Relaxed structures from a DFT study of these cases:
- HfCl4 adsorbed on a full inhibitor layer of 3-hexyne (bound by hexyne + H* → C6H11*; 2.5 per nm²) on amorphous HfO2 with 6.7 OH per nm²
- the reaction O-H* + HfCl4 → O-HfCl3* + HCl at a full inhibitor layer of 3-hexyne (bound by hexyne + H* → C6H11*; 2.5 per nm²) on amorphous HfO2 with 6.7 OH per nm²
- the reaction HfCl4 → HfCl3* + Cl* at a full inhibitor layer of 3-hexyne (bound by hexyne + H* → C6H11*; 2.5 per nm²) on amorphous HfO2 with 6.7 OH per nm²
- the reaction O-[C6H11]* + HfCl4 → O-HfCl3* + [C6H11]Cl at a full inhibitor layer of 3-hexyne (bound by hexyne + H* → C6H11*; 2.5 per nm²) on amorphous HfO2 with 6.7 OH per nm²
- HfCl4 adsorbed on a full inhibitor layer of 3-hexyne (bound by hexyne + H* → C6H11*; 2.5 per nm²), less one molecule per cell, on amorphous HfO2 with 6.7 OH per nm²
- the reaction O-H* + HfCl4 → O-HfCl3* + HCl at a full inhibitor layer of 3-hexyne (bound by hexyne + H* → C6H11*; 2.5 per nm²), less one molecule per cell, on amorphous HfO2 with 6.7 OH per nm²
- the reaction O-[C6H11]* + HfCl4 → O-HfCl3* + [C6H11]Cl at a full inhibitor layer of 3-hexyne (bound by hexyne + H* → C6H11*; 2.5 per nm²), less one molecule per cell, on amorphous HfO2 with 6.7 OH per nm²

They can include metastable forms and reference structures, such as a clean host or a free molecule. Learned potentials proposed many of the starting structures, and made any amorphous part.

A slab (C18Cl4H44Hf29O63), relaxed in r2SCAN+rVV10 with the first 49 atoms held:
158
Lattice="11.0452 0 0 -0.3012 10.8186 0 0 0 32.5" pbc="T T F"
H 3.936 6.808 6
O 4.147 7.473 6.655
H 0.503 1.544 7.021
H 2.618 3.776 7.005
O 1.034 0.885 7.479
O 1.971 3.436 7.627
H 6.892 8.544 7.691
O 1.544 9.102 7.869
O 9.528 8.735 8.066
Hf 3.057 7.979 8.209
H 4.377 10.627 8.22
O 2.018 6.307 8.3
O 4.565 9.685 8.312
O 6.901 8.257 8.61
Hf -0.088 9.996 8.559
O 10.165 4.413 8.75
Hf 2.333 1.742 8.914
O 4.261 1.958 8.916
Hf 1.026 4.792 8.981
H 6.879 6.044 8.958
O 9.872 0.572 9.287
O 6.962 5.309 9.578
O 7.571 2.533 9.751
Hf 8.725 8.243 9.782
O 1.72 0.124 9.932
Hf 5.617 9.168 10.042
O 1.548 3.061 10.13
Hf 8.717 4.309 10.109
O 3.958 7.954 10.117
Hf 5.618 2.347 10.356
O 9.403 6.454 10.389
O 10.53 9.066 10.431
O 5.564 0.263 10.567
Hf 8.797 1.012 10.78
O 7.66 9.826 10.836
O 0.983 5.385 10.872
O 5.046 4.194 10.951
O 6.887 7.56 10.973
O 9.74 2.813 11.216
Hf 6.206 5.764 11.69
O 1.466 8.172 11.661
Hf 0.733 10.249 11.7
Hf -0.152 6.857 11.828
Hf 0.517 3.438 11.92
O 7.726 4.499 11.956
O 4.279 2.079 12.061
O 6.846 1.814 12.203
Hf 3.387 7.977 12.179
O 5.192 9.052 12.168
O 9.966 0.196 12.248
O 0.997 1.506 12.337
O 4.17 6.111 12.356
O 2.777 10.177 12.531
Hf 5.199 0.302 12.631
O 10.289 5.041 12.575
Hf 4.035 3.957 12.759
O 9.384 8.112 12.777
Hf 7.366 8.659 12.771
O 2.102 4.01 13.242
O 6.757 6.845 13.481
O 6.724 10.457 13.479
Hf 7.468 3.142 13.606
O 5.761 4.278 13.61
O 0.413 9.931 13.709
O 0.388 6.879 13.92
Hf 10.764 1.083 13.975
O -0.07 3.169 14.203
O 2.891 8.09 14.227
O 8.844 1.761 14.279
O 4.438 0.053 14.49
Hf 10.224 5.165 14.56
Hf 10.106 8.623 14.733
Hf 2.212 10.076 14.718
O 8.276 4.721 14.791
O 7.894 8.747 14.898
O 1.535 1.265 15.038
O 6.5 1.87 15.006
H 5.857 4.782 15.004
Hf 7.885 0.161 15.153
O 3.898 2.878 15.16
Hf 1.819 3.33 15.201
Hf 7.431 6.647 15.448
O 9.593 10.546 15.374
O 3.17 5.321 15.512
O 9.465 6.843 15.534
Hf 1.837 6.86 15.462
O 0.711 5.053 15.836
O 0.866 8.69 15.847
Hf 4.867 1.277 16.012
O 5.986 5.13 15.957
Cl 5.156 8.004 16.34
O 2.995 10.749 16.602
O 6.177 10.79 16.68
Hf 4.305 4.427 16.861
H 5.891 9.889 16.928
H 0.8 1.271 17.299
O 2.376 3.35 17.286
H 2.739 0.133 17.37
H 7.885 2.019 17.532
O 7.635 6.984 17.454
O 2.432 7.411 17.494
O 5.064 2.588 17.647
H 1.819 8.151 17.646
H 9.093 0.721 17.775
H 9.578 5.306 18.125
H 10.759 9.911 18.18
C 8.553 1.543 18.258
C 1.172 1.558 18.282
C 1.988 2.623 18.382
H 7.217 4.651 18.41
O 4.455 5.585 18.389
H 9.303 2.285 18.538
H 5.39 2.442 18.549
C 7.249 6.727 18.657
Hf 4.143 7.463 18.725
H 1.281 9.648 18.97
C 9.168 5.221 19.133
C 7.642 5.365 19.126
H 6.651 8.676 19.085
C 0.28 10.069 19.103
H 7.084 0.246 19.159
Cl 4.18 9.899 19.253
C 0.687 0.737 19.442
C 6.565 7.648 19.438
C 7.771 1.038 19.471
H 3.341 3.811 19.533
H 9.458 4.254 19.544
H 7.202 3.137 19.679
C 2.486 3.153 19.694
H 9.636 5.992 19.747
H 10.747 1.09 19.772
H 1.052 4.771 19.829
H -0.201 9.508 19.906
C 7.006 2.167 20.115
H 7.224 5.156 20.108
H 8.466 0.581 20.183
H 1.348 0.862 20.304
H 2.839 2.325 20.315
C 1.398 3.932 20.435
H 0.542 3.291 20.656
Cl 2.979 7.081 20.757
C 6.439 7.468 20.943
C 6.139 2.161 21.134
H 6.056 6.472 21.182
H 6.432 10.185 21.228
H 5.688 8.162 21.323
H 1.783 4.336 21.372
H 8.486 6.921 21.432
H 8.2 8.659 21.41
Cl 5.399 3.708 21.561
H 4.684 0.719 21.656
C 7.76 7.696 21.681
C 5.656 1.065 22.028
C 6.307 10.709 22.17
H 7.589 0.216 22.523
H 7.613 7.684 22.763
H 5.906 9.997 22.893
H 5.462 1.504 23.009

A slab (C12Cl3H33Hf29O63), relaxed in r2SCAN+rVV10 with the first 49 atoms held:
140
Lattice="11.0452 0 0 -0.3012 10.8186 0 0 0 32.5" pbc="T T F"
H 3.936 6.808 6
O 4.147 7.473 6.655
H 0.503 1.544 7.021
H 2.618 3.776 7.005
O 1.034 0.885 7.479
O 1.971 3.436 7.627
H 6.892 8.544 7.691
O 1.544 9.102 7.869
O 9.528 8.735 8.066
Hf 3.057 7.979 8.209
H 4.377 10.627 8.22
O 2.018 6.307 8.3
O 4.565 9.685 8.312
O 6.901 8.257 8.61
Hf -0.088 9.996 8.559
O 10.165 4.413 8.75
Hf 2.333 1.742 8.914
O 4.261 1.958 8.916
Hf 1.026 4.792 8.981
H 6.879 6.044 8.958
O 9.872 0.572 9.287
O 6.962 5.309 9.578
O 7.571 2.533 9.751
Hf 8.725 8.243 9.782
O 1.72 0.124 9.932
Hf 5.617 9.168 10.042
O 1.548 3.061 10.13
Hf 8.717 4.309 10.109
O 3.958 7.954 10.117
Hf 5.618 2.347 10.356
O 9.403 6.454 10.389
O 10.53 9.066 10.431
O 5.564 0.263 10.567
Hf 8.797 1.012 10.78
O 7.66 9.826 10.836
O 0.983 5.385 10.872
O 5.046 4.194 10.951
O 6.887 7.56 10.973
O 9.74 2.813 11.216
Hf 6.206 5.764 11.69
O 1.466 8.172 11.661
Hf 0.733 10.249 11.7
Hf -0.152 6.857 11.828
Hf 0.517 3.438 11.92
O 7.726 4.499 11.956
O 4.279 2.079 12.061
O 6.846 1.814 12.203
Hf 3.387 7.977 12.179
O 5.192 9.052 12.168
O 9.962 0.198 12.252
O 0.993 1.508 12.334
O 4.167 6.113 12.351
O 2.775 10.183 12.541
Hf 5.209 0.305 12.64
O 10.292 5.044 12.581
Hf 4.03 3.959 12.747
O 9.384 8.112 12.775
Hf 7.366 8.648 12.776
O 2.098 4.013 13.239
O 6.764 6.836 13.488
O 6.727 10.447 13.479
Hf 7.466 3.141 13.601
O 5.758 4.278 13.588
O 0.409 9.932 13.709
O 0.383 6.89 13.925
Hf 10.762 1.083 13.975
O -0.077 3.17 14.206
O 2.897 8.094 14.235
O 8.837 1.754 14.293
O 4.453 0.029 14.508
Hf 10.219 5.172 14.567
Hf 10.1 8.624 14.733
Hf 2.212 10.086 14.719
O 8.274 4.712 14.793
O 6.463 1.853 14.938
O 7.911 8.75 14.905
O 1.545 1.267 15.02
H 5.811 4.782 14.964
Hf 7.89 0.15 15.155
O 3.892 2.888 15.166
Hf 1.811 3.341 15.193
O 9.596 10.554 15.383
O 3.16 5.339 15.494
Hf 7.426 6.618 15.471
O 9.461 6.845 15.546
Hf 1.832 6.878 15.464
O 0.707 5.06 15.837
O 5.946 5.118 15.919
O 0.861 8.705 15.851
Hf 4.87 1.296 16.001
Cl 5.307 8.062 16.336
O 2.992 10.769 16.615
O 6.599 0.176 16.786
Hf 4.28 4.454 16.855
H 0.798 1.344 17.18
O 2.373 3.38 17.272
H 2.726 0.166 17.37
H 6.073 10.28 17.404
O 7.651 6.617 17.502
O 2.519 7.514 17.451
O 5.03 2.613 17.645
H 1.921 8.268 17.59
C 1.038 1.66 18.193
H 0.183 9.804 18.205
C 1.87 2.703 18.354
H 6.918 4.412 18.446
O 4.408 5.634 18.372
H 5.385 2.42 18.516
H 9.368 4.862 18.635
C 7.189 6.476 18.7
Hf 4.241 7.537 18.669
H 6.905 8.513 18.935
H 10.337 0.982 19.195
C 7.291 5.075 19.233
Cl 4.513 9.985 19.169
C 0.42 10.196 19.2
C 0.381 0.869 19.282
H 1.133 5.127 19.367
C 6.67 7.556 19.402
H 1.485 10.034 19.396
C 8.751 4.714 19.523
H 3.24 3.761 19.596
C 2.254 3.294 19.676
H 8.832 3.669 19.825
H -0.14 9.614 19.934
C 1.234 4.343 20.122
H 6.667 4.944 20.117
H 0.648 1.256 20.267
H 0.258 3.878 20.263
H 9.163 5.328 20.325
H 2.334 2.504 20.426
Cl 3.095 7.314 20.732
C 6.608 7.61 20.918
H 1.539 4.817 21.054
H 8.162 9.109 21.132
H 8.759 7.454 21.233
H 5.812 8.286 21.236
H 6.355 6.632 21.333
C 7.93 8.109 21.507
H 7.88 8.163 22.596

A slab (C12Cl4H34Hf29O63), relaxed in r2SCAN+rVV10 with the first 49 atoms held:
142
Lattice="11.0452 0 0 -0.3012 10.8186 0 0 0 30" pbc="T T F"
H 3.936 6.808 6
O 4.147 7.473 6.655
H 0.503 1.544 7.021
H 2.618 3.776 7.005
O 1.034 0.885 7.479
O 1.971 3.436 7.627
H 6.892 8.544 7.691
O 1.544 9.102 7.87
O 9.528 8.735 8.066
Hf 3.057 7.979 8.209
H 4.377 10.627 8.22
O 2.018 6.307 8.3
O 4.565 9.685 8.312
O 6.901 8.257 8.61
Hf -0.088 9.996 8.559
O 10.165 4.413 8.75
Hf 2.333 1.742 8.914
O 4.261 1.958 8.916
Hf 1.026 4.792 8.981
H 6.879 6.044 8.958
O 9.872 0.572 9.287
O 6.962 5.309 9.578
O 7.571 2.533 9.751
Hf 8.725 8.243 9.782
O 1.72 0.124 9.932
Hf 5.617 9.168 10.042
O 1.548 3.061 10.13
Hf 8.717 4.309 10.109
O 3.958 7.954 10.117
Hf 5.618 2.347 10.356
O 9.403 6.454 10.389
O 10.53 9.066 10.431
O 5.564 0.263 10.567
Hf 8.797 1.012 10.78
O 7.66 9.826 10.836
O 0.983 5.385 10.872
O 5.046 4.194 10.951
O 6.887 7.56 10.973
O 9.74 2.813 11.216
Hf 6.206 5.764 11.69
O 1.466 8.172 11.661
Hf 0.733 10.249 11.7
Hf -0.152 6.857 11.828
Hf 0.517 3.438 11.92
O 7.726 4.499 11.956
O 4.279 2.079 12.061
O 6.846 1.814 12.203
Hf 3.387 7.977 12.179
O 5.192 9.052 12.168
O 9.944 0.176 12.276
O 0.966 1.471 12.316
O 4.17 6.117 12.326
O 10.302 5.042 12.617
O 2.805 10.191 12.57
Hf 5.169 0.309 12.664
Hf 4.029 4.001 12.794
O 9.415 8.093 12.791
Hf 7.38 8.699 12.758
O 2.087 3.861 13.166
O 6.739 6.9 13.472
O 6.682 10.466 13.523
Hf 7.515 3.157 13.562
O 5.797 4.27 13.59
O 0.439 9.893 13.688
O 0.428 6.839 13.937
Hf 10.8 1.073 13.992
O -0.036 3.161 14.224
O 3.048 8.099 14.22
O 8.873 1.735 14.26
Hf 10.224 5.134 14.616
O 4.443 0.095 14.652
O 8.268 4.766 14.692
Hf 10.163 8.593 14.735
Hf 2.239 10.08 14.657
O 7.946 8.774 14.842
O 1.723 1.181 14.918
H 5.793 4.9 14.919
O 6.574 1.924 15.004
O 3.151 5.209 15.005
O 3.927 2.883 15.149
Hf 7.946 0.142 15.163
Hf 1.894 3.297 15.179
Hf 7.461 6.665 15.391
Hf 1.974 6.847 15.386
O 9.648 10.512 15.351
O 9.498 6.852 15.568
O 5.878 5.353 15.832
O 1.052 8.698 15.814
O 0.731 5.052 15.942
Hf 5.026 1.482 16.034
O 6.586 0.077 16.757
Hf 4.187 4.744 16.832
O 3.092 0.265 17.01
O 3.268 6.699 17.019
H 2.258 0.783 17.105
O 6.97 7.491 17.104
Cl 0.148 1.947 17.221
O 2.398 3.753 17.237
H 6.206 10.135 17.386
O 5.11 2.897 17.532
Cl 9.275 4.505 17.586
H 9.373 8.815 17.586
H 2.903 10.59 17.839
H 3.136 6.954 17.94
H 4.802 8.464 17.917
Hf 0.629 4.324 18.022
C 6.804 8.076 18.286
H 5.623 3.072 18.356
C 5.616 8.629 18.622
C 9.072 9.093 18.598
H 8.675 10.112 18.575
H 7.021 4.719 18.714
O 4.569 5.298 18.729
Cl 0.779 6.643 18.695
H 8.467 7.094 19.134
C 8.039 8.102 19.138
H 8.327 2.343 19.238
H 9.974 9.093 19.211
H 4.622 0.223 19.261
H 3.199 9.65 19.47
C 6.533 4.405 19.632
C 5.224 4.712 19.749
C 4.077 10.169 19.878
C 5.262 9.212 19.96
H 6.928 1.661 20.08
H 3.527 2.584 20.053
C 7.805 2.305 20.197
H 7.783 8.345 20.169
Cl 0.695 3.559 20.263
H 6.113 9.741 20.396
C 7.393 3.715 20.643
H 5.008 8.408 20.663
H 8.306 4.3 20.801
H 8.476 1.839 20.922
C 4.367 4.377 20.94
H 3.454 4.973 20.88
H 3.784 10.55 20.857
C 4.011 2.889 20.983
H 4.908 2.283 21.121
H 6.886 3.66 21.61
H 3.319 2.675 21.799
H 4.884 4.655 21.863

A slab (C12Cl4H34Hf29O63), relaxed in r2SCAN+rVV10 with the first 49 atoms held:
142
Lattice="11.0452 0 0 -0.3012 10.8186 0 0 0 30" pbc="T T F"
H 3.936 6.808 6
O 4.147 7.473 6.655
H 0.503 1.544 7.021
H 2.618 3.776 7.005
O 1.034 0.885 7.479
O 1.971 3.436 7.627
H 6.892 8.544 7.691
O 1.544 9.102 7.87
O 9.528 8.735 8.066
Hf 3.057 7.979 8.209
H 4.377 10.627 8.22
O 2.018 6.307 8.3
O 4.565 9.685 8.312
O 6.901 8.257 8.61
Hf -0.088 9.996 8.559
O 10.165 4.413 8.75
Hf 2.333 1.742 8.914
O 4.261 1.958 8.916
Hf 1.026 4.792 8.981
H 6.879 6.044 8.958
O 9.872 0.572 9.287
O 6.962 5.309 9.578
O 7.571 2.533 9.751
Hf 8.725 8.243 9.782
O 1.72 0.124 9.932
Hf 5.617 9.168 10.042
O 1.548 3.061 10.13
Hf 8.717 4.309 10.109
O 3.958 7.954 10.117
Hf 5.618 2.347 10.356
O 9.403 6.454 10.389
O 10.53 9.066 10.431
O 5.564 0.263 10.567
Hf 8.797 1.012 10.78
O 7.66 9.826 10.836
O 0.983 5.385 10.872
O 5.046 4.194 10.951
O 6.887 7.56 10.973
O 9.74 2.813 11.216
Hf 6.206 5.764 11.69
O 1.466 8.172 11.661
Hf 0.733 10.249 11.7
Hf -0.152 6.857 11.828
Hf 0.517 3.438 11.92
O 7.726 4.499 11.956
O 4.279 2.079 12.061
O 6.846 1.814 12.203
Hf 3.387 7.977 12.179
O 5.192 9.052 12.168
O 9.963 0.165 12.257
O 0.991 1.474 12.328
O 4.167 6.117 12.326
O 2.795 10.177 12.546
Hf 5.17 0.3 12.633
O 10.307 5.054 12.653
Hf 4.041 3.993 12.762
O 9.429 8.104 12.795
Hf 7.388 8.705 12.753
O 2.104 3.91 13.15
O 6.728 6.907 13.47
O 6.691 10.464 13.514
Hf 7.476 3.137 13.596
O 5.779 4.287 13.591
O 0.453 9.912 13.729
O 0.448 6.84 13.947
Hf 10.781 1.062 13.978
O -0.022 3.151 14.141
O 8.864 1.737 14.232
O 3.067 8.137 14.261
O 4.433 0.161 14.518
O 8.224 4.76 14.714
Hf 10.19 5.071 14.67
Hf 10.158 8.603 14.747
Hf 2.256 10.105 14.749
O 7.956 8.776 14.834
H 5.769 4.927 14.893
O 1.588 1.247 15.042
O 6.559 1.907 15.054
Hf 1.867 3.29 15.092
O 3.197 5.248 15.059
Hf 7.925 0.16 15.163
O 3.902 2.885 15.198
Hf 7.444 6.689 15.375
Hf 1.93 6.861 15.353
O 9.634 10.53 15.38
O 9.477 6.828 15.537
O 5.855 5.345 15.828
O 0.803 5.082 15.925
O 1.027 8.656 15.861
Hf 4.948 1.342 16.062
O 6.549 0.023 16.73
O 3.09 10.749 16.676
Hf 4.21 4.632 16.767
Cl 9.887 3.438 16.945
O 6.875 7.549 17.047
H 4.504 8.44 17.007
O 2.286 3.507 17.253
H 6.024 10.032 17.254
O 2.573 6.18 17.35
H 2.586 10.641 17.487
O 4.913 2.774 17.581
H 2.408 2.732 17.82
C 4.954 8.483 17.999
H 7.21 4.309 18.08
Hf 0.757 4.835 18.134
C 6.214 8.006 18.11
H 2.834 6.648 18.162
H 5.529 2.95 18.334
Cl 10.107 6.461 18.439
H 8.71 9.017 18.432
O 4.876 5.287 18.516
H 8.261 1.893 18.8
H 3.037 8.889 18.827
H 4.631 0.263 18.999
C 6.904 4.26 19.126
C 4.084 8.911 19.153
C 8.089 9.119 19.325
H 7.631 10.111 19.315
C 7.026 8.017 19.368
C 5.712 4.801 19.46
H 7.511 7.042 19.461
Cl 0.592 2.89 19.572
C 7.981 2.108 19.834
C 4.388 10.288 19.75
H 8.867 4.061 19.916
H 7.023 1.62 20.036
H 4.141 8.167 19.956
C 7.877 3.619 20.063
Cl 1.833 5.83 20.079
H 6.376 8.15 20.235
H 8.75 9.056 20.19
H 5.396 10.318 20.168
H 3.548 3.436 20.45
H 8.739 1.66 20.48
H 3.684 10.536 20.547
C 5.151 4.848 20.851
H 4.5 5.72 20.919
H 7.599 3.809 21.102
H 4.993 2.705 21.177
C 4.347 3.586 21.178
H 5.956 4.974 21.578
H 3.877 3.665 22.159

A slab (C12Cl4H34Hf29O63), relaxed in r2SCAN+rVV10 with the first 49 atoms held:
142
Lattice="11.0452 0 0 -0.3012 10.8186 0 0 0 30" pbc="T T F"
H 3.936 6.808 6
O 4.147 7.473 6.655
H 0.503 1.544 7.021
H 2.618 3.776 7.005
O 1.034 0.885 7.479
O 1.971 3.436 7.627
H 6.892 8.544 7.691
O 1.544 9.102 7.87
O 9.528 8.735 8.066
Hf 3.057 7.979 8.209
H 4.377 10.627 8.22
O 2.018 6.307 8.3
O 4.565 9.685 8.312
O 6.901 8.257 8.61
Hf -0.088 9.996 8.559
O 10.165 4.413 8.75
Hf 2.333 1.742 8.914
O 4.261 1.958 8.916
Hf 1.026 4.792 8.981
H 6.879 6.044 8.958
O 9.872 0.572 9.287
O 6.962 5.309 9.578
O 7.571 2.533 9.751
Hf 8.725 8.243 9.782
O 1.72 0.124 9.932
Hf 5.617 9.168 10.042
O 1.548 3.061 10.13
Hf 8.717 4.309 10.109
O 3.958 7.954 10.117
Hf 5.618 2.347 10.356
O 9.403 6.454 10.389
O 10.53 9.066 10.431
O 5.564 0.263 10.567
Hf 8.797 1.012 10.78
O 7.66 9.826 10.836
O 0.983 5.385 10.872
O 5.046 4.194 10.951
O 6.887 7.56 10.973
O 9.74 2.813 11.216
Hf 6.206 5.764 11.69
O 1.466 8.172 11.661
Hf 0.733 10.249 11.7
Hf -0.152 6.857 11.828
Hf 0.517 3.438 11.92
O 7.726 4.499 11.956
O 4.279 2.079 12.061
O 6.846 1.814 12.203
Hf 3.387 7.977 12.179
O 5.192 9.052 12.168
O 9.932 0.16 12.277
O 0.948 1.466 12.3
O 4.158 6.108 12.334
O 10.279 5.046 12.579
O 2.812 10.176 12.561
Hf 5.164 0.302 12.65
Hf 4.005 4.003 12.727
O 9.421 8.084 12.797
Hf 7.379 8.691 12.764
O 2.098 3.785 13.197
O 6.732 6.88 13.476
O 6.684 10.456 13.521
Hf 7.448 3.118 13.617
O 5.717 4.217 13.633
O 0.451 9.901 13.71
O 0.449 6.794 13.931
Hf 10.773 1.065 13.978
O -0.066 3.176 14.162
O 3.054 8.104 14.248
O 8.845 1.736 14.261
O 4.448 0.204 14.554
Hf 10.201 5.126 14.562
O 8.258 4.746 14.699
Hf 10.166 8.606 14.742
Hf 2.265 10.134 14.739
O 7.934 8.751 14.845
O 1.668 1.209 14.907
H 5.749 4.895 14.934
O 6.535 1.889 15.089
O 3.045 5.127 15.093
Hf 7.916 0.147 15.172
Hf 1.831 3.267 15.205
O 9.623 10.509 15.347
Hf 7.462 6.674 15.407
Hf 1.969 6.883 15.386
O 3.832 2.857 15.496
O 9.499 6.836 15.553
O 5.846 5.351 15.847
O 0.997 8.659 15.834
O 0.635 5.001 16.016
Hf 4.96 1.331 16.167
O 3.106 10.691 16.707
O 6.602 0.015 16.793
Hf 4.202 4.694 16.837
O 3.199 6.627 17.039
Cl 10.929 2.159 17.06
O 6.958 7.503 17.106
H 6.197 10.059 17.397
O 2.254 3.777 17.482
H 2.55 10.587 17.485
O 5.01 2.827 17.683
H 9.301 8.784 17.674
Cl 8.923 4.682 17.768
H 4.751 8.47 17.79
H 3.199 6.945 17.948
Hf 0.24 4.487 18.015
H 2.5 3.049 18.07
C 6.714 8.044 18.302
H 5.505 2.96 18.511
C 5.494 8.553 18.582
H 8.545 10.097 18.6
O 4.516 5.274 18.722
Cl 0.61 6.725 18.739
C 8.957 9.085 18.666
H 4.451 0.134 19.158
H 6.958 4.909 19.198
H 8.358 7.094 19.238
C 7.916 8.094 19.197
H 9.833 9.117 19.314
H 6.12 0.305 19.709
C 5.013 4.839 19.897
C 5.035 9.104 19.897
C 4.868 10.625 19.916
C 6.337 4.665 20.052
Cl 0.514 3.507 20.16
H 7.625 8.369 20.211
H 4.073 8.641 20.15
H 3.498 2.559 20.261
H 8.447 2.91 20.294
H 3.04 5.026 20.651
H 5.722 8.811 20.693
H 4.805 0.157 20.884
H 7.029 2.091 20.959
C 3.98 4.563 20.959
C 7.755 2.888 21.138
C 3.774 3.066 21.19
C 7.047 4.238 21.296
H 4.69 2.601 21.558
H 7.802 4.993 21.55
H 2.975 2.882 21.91
H 4.279 5.035 21.9
H 8.328 2.632 22.032
H 6.356 4.196 22.142

A slab (C12H34Hf28O63), relaxed in r2SCAN+rVV10 with the first 49 atoms held:
137
Lattice="11.0452 0 0 -0.3012 10.8186 0 0 0 30" pbc="T T F"
H 3.936 6.808 6
O 4.147 7.473 6.655
H 0.503 1.544 7.021
H 2.618 3.776 7.005
O 1.034 0.885 7.479
O 1.971 3.436 7.627
H 6.892 8.544 7.691
O 1.544 9.102 7.87
O 9.528 8.735 8.066
Hf 3.057 7.979 8.209
H 4.377 10.627 8.22
O 2.018 6.307 8.3
O 4.565 9.685 8.312
O 6.901 8.257 8.61
Hf -0.088 9.996 8.559
O 10.165 4.413 8.75
Hf 2.333 1.742 8.914
O 4.261 1.958 8.916
Hf 1.026 4.792 8.981
H 6.879 6.044 8.958
O 9.872 0.572 9.287
O 6.962 5.309 9.578
O 7.571 2.533 9.751
Hf 8.725 8.243 9.782
O 1.72 0.124 9.932
Hf 5.617 9.168 10.042
O 1.548 3.061 10.13
Hf 8.717 4.309 10.109
O 3.958 7.954 10.117
Hf 5.618 2.347 10.356
O 9.403 6.454 10.389
O 10.53 9.066 10.431
O 5.564 0.263 10.567
Hf 8.797 1.012 10.78
O 7.66 9.826 10.836
O 0.983 5.385 10.872
O 5.046 4.194 10.951
O 6.887 7.56 10.973
O 9.74 2.813 11.216
Hf 6.206 5.764 11.69
O 1.466 8.172 11.661
Hf 0.733 10.249 11.7
Hf -0.152 6.857 11.828
Hf 0.517 3.438 11.92
O 7.726 4.499 11.956
O 4.279 2.079 12.061
O 6.846 1.814 12.203
Hf 3.387 7.977 12.179
O 5.192 9.052 12.168
O 9.95 0.167 12.269
O 0.978 1.477 12.34
O 4.174 6.117 12.328
Hf 5.166 0.302 12.638
O 10.293 5.04 12.596
O 2.789 10.177 12.551
Hf 7.388 8.695 12.749
Hf 4.025 3.997 12.772
O 9.414 8.094 12.799
O 2.082 3.882 13.149
O 6.761 6.881 13.469
O 6.697 10.458 13.493
Hf 7.48 3.133 13.598
O 5.784 4.278 13.583
O 0.447 9.905 13.73
O 0.407 6.864 13.922
Hf 10.785 1.063 13.991
O -0.076 3.157 14.221
O 8.86 1.738 14.281
O 3.016 8.107 14.252
O 4.445 0.103 14.53
Hf 10.234 5.155 14.581
O 8.281 4.711 14.826
H 5.746 4.96 14.846
Hf 10.161 8.602 14.754
O 7.936 8.762 14.847
Hf 2.25 10.077 14.757
O 6.526 1.879 15.01
O 3.179 5.21 14.998
Hf 7.91 0.146 15.149
O 1.568 1.229 15.067
Hf 1.85 3.325 15.143
O 3.896 2.879 15.207
Hf 7.448 6.678 15.387
Hf 1.931 6.798 15.393
O 9.623 10.524 15.395
O 9.486 6.837 15.613
O 0.742 5.042 15.835
O 5.824 5.392 15.776
O 0.993 8.624 15.869
Hf 4.918 1.351 16.049
O 3.109 10.711 16.703
O 6.591 0.073 16.759
Hf 4.196 4.642 16.761
O 6.928 7.512 17.099
O 2.367 3.552 17.219
O 2.998 6.421 17.197
H 9.183 2.989 17.271
H 6.149 10.111 17.343
H 7.213 4.437 17.421
H 2.497 10.813 17.438
O 5.044 2.799 17.54
H 1.694 4.116 17.62
H 4.695 8.585 17.632
H 9.342 8.33 17.811
H 3.261 6.916 17.979
H 5.772 2.988 18.164
C 9.078 2.767 18.339
C 6.614 8.077 18.256
H 8.381 1.928 18.429
C 7.25 4.456 18.508
O 5.047 5.3 18.493
C 5.398 8.635 18.463
H 8.726 9.857 18.46
H 10.051 2.445 18.716
C 8.966 8.82 18.71
H 9.306 4.794 19.005
H 4.906 0.475 19.114
C 8.552 3.997 19.087
C 6.154 4.932 19.148
C 7.739 8.082 19.251
H 9.772 8.83 19.446
H 8.006 7.039 19.456
H 6.484 0.169 19.835
H 3.833 9.022 19.842
C 4.906 9.228 19.753
C 5.12 10.739 19.9
H 8.461 3.77 20.153
H 7.413 8.531 20.19
C 6.022 5.05 20.64
H 5.373 8.724 20.603
H 4.15 3.961 20.695
H 5.587 6.033 20.85
H 5.043 0.281 20.86
H 5.566 2.969 21.051
H 7.002 5.018 21.119
C 5.116 3.953 21.203
H 4.945 4.086 22.273
